Relaxed point defects in Zr4C3N (R-3m)

Each is one defect in a periodic cell, named by the atoms that it adds and removes. Nearby atoms may have rearranged, and its site needn't be the most stable one. Unless it was free, the lattice is the bulk crystal's, which may come from another functional.

One interstitial H atom (C21HN7Zr28), relaxed in r2SCAN with the lattice free:
57
Lattice="8.2804 2.8643 -0.0064 9.9275 11.483 -0.0103 -16.553 -19.1418 10.8433" pbc="T T T"
C 4.971 2.874 -0.004
H 9.17 9.126 0.35
Zr 1.651 -0.967 1.335
Zr 3.318 1.905 1.341
Zr 4.966 4.796 1.331
Zr 8.282 4.782 1.335
Zr 14.888 10.514 1.342
Zr 6.596 1.978 1.377
Zr 9.973 7.589 1.374
C 0.001 -1.912 2.762
C 3.32 -1.915 2.762
C 1.658 0.953 2.763
C 4.97 0.955 2.758
C 3.305 3.824 2.762
C 6.617 3.825 2.757
C 8.285 6.691 2.755
Zr -3.308 -5.741 4.042
Zr -1.649 -2.871 4.034
Zr 1.666 -2.873 4.038
Zr 0.005 -0.002 4.037
Zr 3.315 -0.005 4.028
Zr 4.964 2.878 4.039
Zr 9.934 5.725 4.034
N -4.961 -6.698 5.414
N -1.645 -6.701 5.408
N 0.005 -3.834 5.413
N 1.654 -0.96 5.404
N 4.971 -0.956 5.408
N 3.315 1.91 5.4
N 6.634 1.909 5.408
Zr -8.271 -10.528 6.789
Zr -3.303 -7.654 6.788
Zr -1.648 -4.785 6.789
Zr 1.668 -4.778 6.775
Zr 0.001 -1.915 6.787
Zr 3.318 -1.921 6.782
Zr 4.978 0.947 6.769
C -9.922 -11.482 8.073
C -6.609 -11.48 8.061
C -4.962 -8.619 8.053
C -3.301 -5.741 8.059
C 0.009 -5.746 8.055
C -1.649 -2.869 8.055
C 1.663 -2.871 8.054
Zr -6.574 -9.549 9.412
Zr -13.239 -15.309 9.489
Zr -8.264 -12.462 9.476
Zr -3.294 -9.57 9.482
Zr -4.959 -6.696 9.486
Zr -1.661 -6.685 9.471
Zr 0.008 -3.832 9.477
C -9.923 -13.392 10.835
C -6.612 -13.411 10.832
C -8.312 -10.551 10.818
C -4.962 -10.533 10.825
C -3.301 -7.66 10.825
C 1.655 -4.793 10.817

One interstitial He atom (C24HeN8Zr32), relaxed in r2SCAN with the lattice free:
65
Lattice="0 -1.914 10.8326 6.6355 7.6703 -10.8301 0 15.3405 -21.6602" pbc="T T T"
Zr 4.997 18.217 -25.701
C 4.984 20.143 -24.424
Zr 1.666 16.306 -22.991
Zr 4.979 16.301 -23.008
C 4.977 18.219 -21.669
Zr 3.314 17.256 -20.337
C 0.001 13.42 -18.931
C 3.32 13.416 -18.902
C 4.973 16.304 -18.903
Zr 4.924 18.178 -17.677
Zr 3.311 15.333 -17.628
He 0.001 13.421 -16.698
N 4.981 14.376 -16.251
N 3.327 17.269 -16.26
N 1.767 14.452 -16.226
Zr 1.641 10.546 -14.871
Zr 4.961 10.544 -14.872
Zr 3.319 13.445 -14.871
Zr 0.001 13.437 -14.746
C 1.654 12.472 -13.594
C 4.978 12.468 -13.605
C 3.325 15.348 -13.599
Zr 1.659 8.631 -12.178
Zr 4.972 8.636 -12.161
Zr 0.001 11.5 -12.16
Zr 3.32 11.509 -12.176
C 1.661 10.548 -10.839
C 4.978 10.55 -10.838
C 3.318 13.426 -10.834
Zr 0.001 9.591 -9.504
Zr 3.324 9.586 -9.506
Zr 1.657 12.463 -9.5
Zr 4.98 12.467 -9.5
C 3.318 5.745 -8.072
C 0.001 5.754 -8.074
C 1.665 8.634 -8.073
C 4.986 8.631 -8.072
Zr 0.001 7.667 -6.797
Zr 3.327 7.663 -6.798
Zr 1.714 10.508 -6.847
Zr 4.985 10.555 -6.808
N 1.657 6.706 -5.421
N 4.871 6.782 -5.396
N 0.001 9.463 -5.4
N 3.311 9.598 -5.43
Zr 1.677 2.874 -4.042
Zr 0.001 5.747 -4.034
Zr 3.319 5.775 -4.041
C 1.66 4.797 -2.775
C 0.001 7.67 -2.768
C 3.313 7.678 -2.769
Zr 0.001 3.843 -1.347
Zr 3.318 3.839 -1.346
C 1.66 2.88 -0.007
C 0.001 5.756 -0.005
C 3.32 5.756 -0.003
Zr 0.001 1.926 1.324
Zr 1.658 4.796 1.33
Zr 4.981 4.793 1.33
C 1.652 0.961 2.758
Zr 0.001 0.064 3.986
Zr 1.653 2.885 4.023
N 0.001 1.92 5.396
C 0.001 0.001 8.069
C 0.001 -1.913 10.829

One interstitial F atom (C24FN8Zr32), relaxed in r2SCAN with the lattice free:
65
Lattice="0 -1.9159 10.8682 6.6539 7.6786 -10.8655 0 15.3573 -21.7309" pbc="T T T"
Zr 5.028 20.168 -28.536
Zr 4.986 18.228 -25.756
Zr 6.651 21.121 -25.773
Zr 1.668 16.318 -23.056
Zr 4.99 16.318 -23.056
Zr 6.651 19.201 -23.05
C 0.004 15.355 -21.717
C 3.329 15.365 -21.716
C 4.992 18.235 -21.717
Zr 3.329 17.278 -20.37
C 0.012 13.433 -18.961
C 6.646 13.433 -18.961
C 3.329 13.459 -18.959
C 4.989 16.318 -18.945
Zr 6.65 15.327 -17.666
Zr 3.329 15.385 -17.679
N 3.329 11.81 -16.353
N 0.031 11.493 -16.263
N 6.628 11.493 -16.263
N 1.678 14.428 -16.286
N 4.98 14.428 -16.286
Zr 1.616 10.595 -14.855
Zr 5.042 10.595 -14.855
Zr 3.329 13.448 -14.91
C 1.66 12.467 -13.622
C 4.998 12.467 -13.622
C 3.329 15.366 -13.619
C 3.329 9.604 -13.414
Zr 1.678 8.648 -12.186
Zr 4.981 8.648 -12.186
Zr 3.329 11.503 -12.184
C 0 7.676 -10.851
C 3.329 7.673 -10.84
C 1.659 10.566 -10.833
C 4.999 10.566 -10.833
Zr 0.001 9.601 -9.508
Zr 3.329 9.608 -9.518
Zr 1.667 12.48 -9.507
Zr 4.991 12.48 -9.507
C 3.329 5.759 -8.088
C 1.676 8.632 -8.086
C 4.982 8.632 -8.086
Zr 3.329 7.669 -6.949
Zr 1.63 4.81 -6.805
Zr 1.703 10.571 -6.804
Zr 4.955 10.571 -6.804
N 1.421 6.564 -5.493
N 5.237 6.564 -5.493
N 3.329 3.847 -5.393
F 3.329 7.684 -4.865
Zr 1.673 2.87 -4.025
Zr 3.329 5.7 -3.995
Zr 0.007 5.764 -4.042
C 1.682 4.799 -2.761
C 4.976 4.799 -2.761
C 0.003 7.696 -2.758
Zr 0.007 3.844 -1.319
Zr 3.329 3.837 -1.318
C 1.666 2.877 0.014
Zr 1.656 4.798 1.339
Zr 5.002 4.798 1.339
Zr 0.003 1.922 1.358
C 1.669 0.961 2.786
Zr 0.008 -0.03 4.065
C 0.001 0.018 8.107

One interstitial Al atom (AlC24N8Zr32), relaxed in r2SCAN with the lattice free:
65
Lattice="0 -1.9276 10.8846 6.6673 7.7059 -10.8854 0 15.4119 -21.7708" pbc="T T T"
Zr 5.01 18.293 -25.83
C 5.039 20.256 -24.572
Zr 1.943 16.538 -22.991
C 3.358 15.41 -21.737
C 5.004 18.278 -21.738
Zr 5.006 14.444 -20.385
Zr 3.366 17.349 -20.363
C 0 13.489 -19.027
C 3.344 13.489 -18.993
C 4.999 16.364 -18.99
Zr 4.975 18.28 -17.776
Zr 3.325 15.402 -17.707
N 1.693 14.465 -16.374
N 3.332 11.561 -16.318
N 5 14.442 -16.314
Zr 0 13.495 -15.446
Zr 1.657 10.587 -14.945
Zr 4.986 10.607 -14.933
Zr 3.346 13.488 -14.937
C 1.628 12.55 -13.687
C 4.991 12.506 -13.663
C 3.371 15.431 -13.664
Al 0 13.496 -13.035
Zr 3.298 11.6 -12.214
Zr 5.04 14.398 -12.219
Zr 4.724 8.832 -12.105
Zr 0 11.252 -12.116
C 0 13.497 -10.993
C 3.31 7.704 -10.851
C 1.664 10.573 -10.852
C 4.978 10.631 -10.866
Zr 1.662 6.738 -9.5
Zr 0 9.584 -9.495
Zr 3.301 9.643 -9.478
Zr 1.673 12.522 -9.545
C 0 5.76 -8.1
C 3.324 5.783 -8.107
C 1.669 8.658 -8.104
C 5.001 8.673 -8.118
Zr 1.693 10.574 -6.891
Zr 0 7.699 -6.813
Zr 3.342 7.696 -6.821
Zr 5.005 10.599 -6.827
N 4.974 6.759 -5.489
N 0 9.608 -5.488
N 3.335 3.855 -5.433
N 1.667 6.736 -5.429
Zr 0 5.76 -4.064
Zr 3.321 5.782 -4.052
Zr 1.681 2.901 -4.048
C 1.677 4.8 -2.778
C 0 7.662 -2.784
C 3.297 7.725 -2.779
Zr 0 3.842 -1.334
Zr 3.37 3.894 -1.329
Zr 1.628 6.692 -1.333
C 1.689 2.925 0.02
C 0 5.735 0.011
Zr 0 1.94 1.347
Zr 4.995 4.816 1.34
C 1.667 0.967 2.767
Zr 0 0.04 3.964
Zr 1.662 2.893 4.059
N 0 1.909 5.442
C 0 -0.034 8.081

One interstitial B atom (BC24N8Zr32), relaxed in r2SCAN with the lattice free:
65
Lattice="0 -1.9061 10.9251 6.6096 7.641 -10.9222 0 15.282 -21.8444" pbc="T T T"
C 3.325 15.297 -21.832
C 5.16 18.275 -21.832
Zr 3.317 17.206 -20.458
Zr 1.731 14.377 -20.38
C 0 13.374 -18.959
C 3.313 13.374 -19.037
C 4.959 16.229 -19.035
Zr 4.965 18.151 -17.763
Zr 3.317 15.287 -17.747
N 3.319 11.458 -16.374
N 1.66 14.338 -16.369
N 4.963 14.324 -16.39
Zr 0 13.415 -15.061
Zr 4.924 16.216 -15.068
Zr 4.964 10.515 -14.973
Zr 3.313 13.377 -14.992
C 1.68 12.44 -13.774
C 4.953 12.418 -13.684
C 3.31 15.286 -13.695
Zr 0 11.454 -12.7
Zr 3.301 11.479 -12.283
Zr 1.677 14.323 -12.274
Zr 4.976 14.325 -12.28
C 3.285 7.656 -10.91
C 4.94 10.486 -10.911
C 1.45 10.634 -10.91
C 0 13.148 -10.906
B 0 11.472 -10.611
Zr 4.968 12.405 -9.558
Zr 4.879 6.736 -9.458
Zr 0 9.468 -9.467
Zr 3.293 9.565 -9.535
C 0 5.702 -8.14
C 3.297 5.733 -8.115
C 1.651 8.588 -8.113
C 4.938 8.615 -8.129
Zr 0 7.608 -6.844
Zr 3.294 7.646 -6.825
Zr 1.645 10.51 -6.841
Zr 4.953 10.505 -6.826
N 3.291 3.817 -5.452
N 1.647 6.683 -5.468
N 0 9.552 -5.485
N 4.95 6.697 -5.447
Zr 1.646 2.874 -4.05
Zr 0 5.716 -4.068
Zr 3.297 5.736 -4.07
Zr 1.686 8.575 -4.146
C 4.93 4.799 -2.852
C 0 7.605 -2.855
C 1.657 4.777 -2.761
C 3.3 7.645 -2.772
Zr 3.309 3.838 -1.36
Zr 1.634 6.684 -1.358
Zr 4.933 6.682 -1.352
Zr 0 3.804 -1.34
C 1.67 2.845 0.011
C 0 5.726 0.01
Zr 0 1.905 1.388
Zr 1.642 4.764 1.364
C 1.672 0.974 2.793
Zr 0 0.017 4.091
Zr 1.657 2.864 4.096
N 0 1.897 5.474
C 0 -0.008 8.148

One interstitial P atom (C24N8PZr32), relaxed in r2SCAN with the lattice free:
65
Lattice="0.0035 -1.9531 10.946 6.6112 -7.7464 10.9598 0.0059 15.5076 -21.9127" pbc="T T T"
C 0.041 13.587 -19.129
Zr 1.651 10.981 -15.295
P 3.206 9.74 -13.71
Zr 5.051 8.688 -12.25
Zr 0.057 11.646 -12.316
Zr 1.662 8.603 -12.041
C 0.006 7.732 -10.898
C 3.368 7.737 -10.897
C 1.696 10.664 -10.939
Zr 0.032 9.701 -9.572
Zr 3.365 9.702 -9.572
C 0.035 5.814 -8.183
C 3.351 5.822 -8.181
C 1.696 8.735 -8.172
Zr 0.054 7.72 -6.913
Zr 3.34 7.72 -6.905
Zr 1.704 10.707 -6.947
N 1.693 6.745 -5.726
N 0.027 3.888 -5.493
N 3.365 3.882 -5.474
N 6.611 3.967 -5.531
N 5 6.795 -5.508
Zr 1.691 2.896 -4.08
Zr 4.998 2.933 -4.099
Zr 3.235 5.7 -4.146
Zr 0.089 5.8 -4.123
Zr 6.595 5.895 -4.1
C 1.529 7.236 -3.193
C 4.993 4.839 -2.817
C 0.199 7.766 -2.842
C 1.697 4.673 -2.745
Zr 1.693 0.982 -1.367
Zr 0.045 3.846 -1.373
Zr 3.355 3.849 -1.371
Zr 5.005 0.974 -1.336
C 3.355 0.044 0.009
C 1.695 2.893 -0.001
C 5.021 2.903 -0.014
Zr 0.044 1.938 1.346
Zr 3.348 1.946 1.347
Zr 4.998 -0.959 1.378
Zr 1.691 -0.949 1.353
Zr 1.701 4.794 1.372
Zr 5.008 4.831 1.352
C 3.347 -1.915 2.788
C 1.695 0.961 2.78
C 4.992 0.976 2.785
Zr 0.039 -0.002 4.039
Zr 1.685 2.902 4.031
Zr 3.35 0.011 4.06
Zr 5.009 2.905 4.057
N 3.359 -3.78 5.425
N 1.692 -0.95 5.455
N 5.017 -0.961 5.46
Zr 5.07 -4.758 6.784
Zr 3.383 -1.868 6.862
C 1.686 -2.851 8.116
C 5.011 -2.883 8.141
C 0.012 -0.01 8.144
C 3.395 -0.01 8.151
Zr 3.374 -3.754 9.671
C 0.05 -1.959 10.94
C 4.991 -4.847 10.964
C 5.006 -6.781 13.74
Zr 4.988 -4.847 15.009

One interstitial O atom (C24N8OZr32), relaxed in r2SCAN with the lattice free:
65
Lattice="0 -1.9175 10.863 6.6552 7.6794 -10.8613 0 15.3589 -21.7226" pbc="T T T"
O 6.649 21.119 -27.773
Zr 5.024 18.226 -25.765
Zr 6.649 21.122 -25.718
C 4.996 20.162 -24.497
Zr 1.663 16.316 -23.055
Zr 4.986 16.319 -23.062
Zr 6.649 19.193 -23.071
C 3.329 15.362 -21.728
C 4.976 18.231 -21.743
Zr 3.32 17.276 -20.381
Zr 6.649 17.298 -20.382
C 6.649 19.197 -19.222
C 6.649 13.423 -18.955
C 4.99 16.326 -18.951
C 3.322 13.43 -18.948
Zr 6.649 15.348 -17.666
Zr 3.325 15.36 -17.667
Zr 4.981 18.233 -17.68
N 3.289 11.549 -16.314
N 5.001 14.362 -16.288
N 1.928 14.567 -16.202
N 6.649 16.963 -16.204
Zr 1.62 10.547 -14.904
Zr 4.951 10.542 -14.905
Zr 6.649 13.406 -14.897
Zr 3.331 13.468 -14.91
C 1.648 12.483 -13.635
C 4.991 12.479 -13.628
C 6.649 15.337 -13.612
C 3.329 15.362 -13.607
Zr 1.658 8.639 -12.2
Zr 4.981 8.636 -12.194
Zr 3.319 11.516 -12.203
Zr 6.649 11.513 -12.206
C 3.314 7.683 -10.867
C 1.667 10.552 -10.882
C 4.987 10.559 -10.861
C 6.649 13.423 -10.861
Zr 3.324 9.597 -9.519
Zr 6.649 9.596 -9.522
Zr 1.644 12.47 -9.52
Zr 4.987 12.48 -9.519
C 3.321 5.75 -8.087
C 1.654 8.646 -8.09
C 4.991 8.64 -8.085
Zr 3.319 7.681 -6.805
Zr 6.649 7.691 -6.814
Zr 1.663 10.554 -6.819
Zr 4.986 10.564 -6.82
N 3.355 3.869 -5.453
N 6.649 9.591 -5.451
N 1.643 6.682 -5.427
N 4.715 6.888 -5.341
Zr 1.692 2.863 -4.043
Zr 3.313 5.789 -4.048
C 1.652 4.8 -2.767
C 6.649 7.682 -2.775
C 3.314 7.682 -2.746
Zr 3.324 3.837 -1.342
C 1.656 2.88 0
C 6.649 5.768 -0.022
Zr 1.657 4.801 1.342
Zr 4.999 4.79 1.341
C 1.652 0.961 2.776
Zr 1.658 2.884 4.042

One interstitial Ni atom (C24N8NiZr32), relaxed in r2SCAN with the lattice free:
65
Lattice="0 -1.9171 10.8633 6.6582 7.6938 -10.8588 0 15.3877 -21.7177" pbc="T T T"
Zr 6.657 21.165 -25.788
C 4.998 20.196 -24.504
C 5.018 18.248 -21.754
C 3.332 15.41 -21.746
Zr 1.693 14.462 -20.406
Zr 4.971 14.462 -20.406
Zr 3.332 17.318 -20.398
C 0.026 13.453 -18.961
C 3.332 13.494 -18.96
C 6.639 13.453 -18.961
C 5.001 16.355 -18.96
Zr 3.332 15.394 -17.684
Zr 6.657 15.401 -17.697
Zr 4.989 18.265 -17.7
N 3.332 11.548 -16.267
N 1.671 14.431 -16.305
N 4.994 14.431 -16.305
Zr 1.646 10.595 -14.876
Zr 5.019 10.595 -14.876
Zr 3.332 13.476 -14.938
Zr 4.991 16.351 -14.928
C 1.665 12.509 -13.652
C 4.999 12.509 -13.652
C 3.332 15.4 -13.651
Zr 0.022 11.531 -12.259
Zr 6.642 11.531 -12.259
Zr 3.332 11.577 -12.252
Zr 1.675 14.436 -12.246
Zr 4.99 14.436 -12.246
C 1.667 10.599 -10.9
C 4.997 10.599 -10.9
C 0.023 13.469 -10.896
C 6.641 13.469 -10.896
Zr 3.332 9.838 -9.598
Zr 0.032 9.588 -9.539
Zr 6.632 9.588 -9.539
Ni 3.332 7.686 -8.733
C 3.332 5.746 -8.086
C 1.655 8.665 -8.075
C 5.009 8.665 -8.075
Zr 1.659 10.587 -6.827
Zr 5.006 10.587 -6.827
Zr 3.332 7.703 -6.478
N 1.656 6.727 -5.411
N 5.009 6.727 -5.411
N 0.004 9.625 -5.441
Zr 0.008 5.777 -4.071
Zr 3.332 5.742 -4.001
C 1.667 4.809 -2.786
C 0.001 7.697 -2.786
C 3.332 7.698 -2.775
Zr 3.332 3.843 -1.364
Zr 1.671 6.73 -1.353
Zr 4.993 6.73 -1.353
C 1.647 2.86 -0.036
C 3.332 5.765 0.008
Zr 1.481 4.691 1.248
Zr 5.183 4.691 1.248
C 1.663 0.967 2.758
Zr 0.008 0.013 4.021
Zr 1.676 2.877 4.017
N 0.003 1.931 5.418
N 3.332 1.939 5.419
Zr 1.674 0.964 6.79
C 0.006 0.004 8.072
